Relaxed crystal structures

Ge3As2 (C2/m), relaxed in r2SCAN:
{"group": "C2/m", "cell": {"a": 16.593, "b": 3.835, "c": 8.097, "beta": 104.36}, "sites": [["Ge", "4i", 0.9576, 0, 0.8514], ["Ge", "4i", 0.9558, 0, 0.3547], ["Ge", "4i", 0.2961, 0, 0.5229], ["As", "4i", 0.638, 0, 0.1704], ["As", "4i", 0.6396, 0, 0.7193]]}

Si3As2 (C2/m), relaxed in r2SCAN:
{"group": "C2/m", "cell": {"a": 16.083, "b": 3.724, "c": 7.841, "beta": 104.49}, "sites": [["Si", "4i", 0.959, 0, 0.8513], ["Si", "4i", 0.9565, 0, 0.3555], ["Si", "4i", 0.2951, 0, 0.5221], ["As", "4i", 0.6366, 0, 0.1714], ["As", "4i", 0.6391, 0, 0.718]]}

MgSb2As2 (P41212), relaxed in r2SCAN:
{"group": "P4_12_12", "cell": {"a": 5.726, "c": 16.614}, "sites": [["Mg", "4a", 0.1911, 0.1911, 0], ["As", "8b", 0.038, 0.894, 0.1255], ["Sb", "8b", 0.0493, 0.6684, 0.7994]]}

SrAs4 (P41212), relaxed in r2SCAN:
{"group": "P4_12_12", "cell": {"a": 5.917, "c": 17.185}, "sites": [["Sr", "4a", 0.2206, 0.2206, 0], ["As", "8b", 0.9753, 0.9248, 0.1223], ["As", "8b", 0.1046, 0.679, 0.8018]]}
